Relaxed surfaces of C2B9N9 (Pm)

Miller indices refer to the conventional cell with roughly a = 4.3 Å, b = 12.5 Å, c = 10.2 Å, beta = 90.0°. A slab's termination, or an adsorbate's site, needn't be the most stable one. Unless it was free, the lattice is the bulk crystal's, which may come from another functional.

A (001) slab (27 B, 6 C and 27 N atoms), relaxed in r2SCAN with the first 20 atoms held:
60
Lattice="4.3239 0 0 0 12.4921 0 0 0 20.1153" pbc="T T F"
N 0.006 0 10.115
B 1.447 0 10.109
N 2.168 1.249 10.106
B 3.609 1.248 10.105
N 0.006 2.498 10.089
B 1.448 2.496 10.09
N 2.169 3.747 10.071
B 3.61 3.746 10.076
N 0.007 4.997 10.062
B 1.449 4.996 10.066
N 2.169 6.246 10.059
B 3.611 6.246 10.063
N 0.007 7.495 10.062
B 1.449 7.496 10.066
N 2.169 8.745 10.071
B 3.61 8.746 10.076
N 0.006 9.994 10.089
B 1.448 9.996 10.09
N 2.168 11.243 10.106
B 3.609 11.244 10.105
C 0.206 0 6.587
C 3.067 0 6.588
C 0.909 1.215 6.589
C 2.324 1.218 6.59
B 0.114 2.5 6.6
N 2.986 2.461 6.599
B 2.252 3.729 6.61
N 0.815 3.753 6.608
B 0.096 4.999 6.617
N 2.978 4.985 6.615
N 0.816 6.246 6.618
B 2.258 6.246 6.619
B 0.096 7.493 6.617
N 2.978 7.507 6.615
N 0.815 8.739 6.608
B 2.252 8.764 6.61
B 0.114 9.992 6.6
N 2.986 10.031 6.599
C 0.909 11.277 6.589
C 2.324 11.274 6.59
N 1.448 0 13.522
B 2.89 0 13.52
B 0.728 1.249 13.518
N 3.61 1.249 13.52
N 1.448 2.498 13.514
B 2.89 2.498 13.512
B 0.728 3.747 13.506
N 3.61 3.748 13.507
N 1.448 4.997 13.501
B 2.89 4.997 13.501
B 0.728 6.246 13.499
N 3.61 6.246 13.499
N 1.448 7.495 13.501
B 2.89 7.495 13.501
B 0.728 8.745 13.506
N 3.61 8.744 13.507
N 1.448 9.994 13.514
B 2.89 9.994 13.512
B 0.728 11.243 13.518
N 3.61 11.243 13.52

A (001) slab (27 B, 6 C and 27 N atoms), relaxed in r2SCAN with the first 20 atoms held:
60
Lattice="4.3239 0 0 0 12.4921 0 0 0 20.1208" pbc="T T F"
C 0.085 0 10.006
C 2.95 0 10.005
C 0.791 1.215 10.007
C 2.204 1.219 10.008
N 2.867 2.461 10.016
B 4.319 2.5 10.017
B 2.133 3.729 10.025
N 0.696 3.753 10.025
N 2.859 4.985 10.03
B 4.301 5 10.031
N 0.698 6.246 10.033
B 2.14 6.246 10.033
N 2.859 7.507 10.03
B 4.301 7.492 10.031
N 0.696 8.739 10.025
B 2.133 8.763 10.025
N 2.867 10.031 10.016
B 4.319 9.992 10.017
C 0.791 11.277 10.007
C 2.204 11.273 10.008
N 1.408 0 6.597
B 2.849 0 6.606
B 0.687 1.248 6.607
N 3.57 1.249 6.603
N 1.408 2.499 6.603
B 2.85 2.497 6.604
B 0.688 3.747 6.602
N 3.57 3.748 6.603
N 1.409 4.997 6.601
B 2.85 4.996 6.601
B 0.688 6.246 6.601
N 3.571 6.246 6.601
N 1.409 7.495 6.601
B 2.85 7.496 6.601
B 0.688 8.745 6.602
N 3.57 8.744 6.603
N 1.408 9.993 6.603
B 2.85 9.995 6.604
B 0.687 11.244 6.607
N 3.57 11.243 6.603
B 1.338 0 13.527
N 4.22 0 13.537
N 2.059 1.249 13.527
B 3.5 1.248 13.522
B 1.339 2.497 13.505
N 4.221 2.498 13.506
N 2.06 3.747 13.486
B 3.501 3.746 13.489
B 1.339 4.996 13.477
N 4.222 4.997 13.476
N 2.06 6.246 13.472
B 3.501 6.246 13.474
B 1.339 7.496 13.477
N 4.222 7.495 13.476
N 2.06 8.745 13.486
B 3.501 8.746 13.489
B 1.339 9.996 13.505
N 4.221 9.994 13.506
N 2.059 11.243 13.527
B 3.5 11.244 13.522
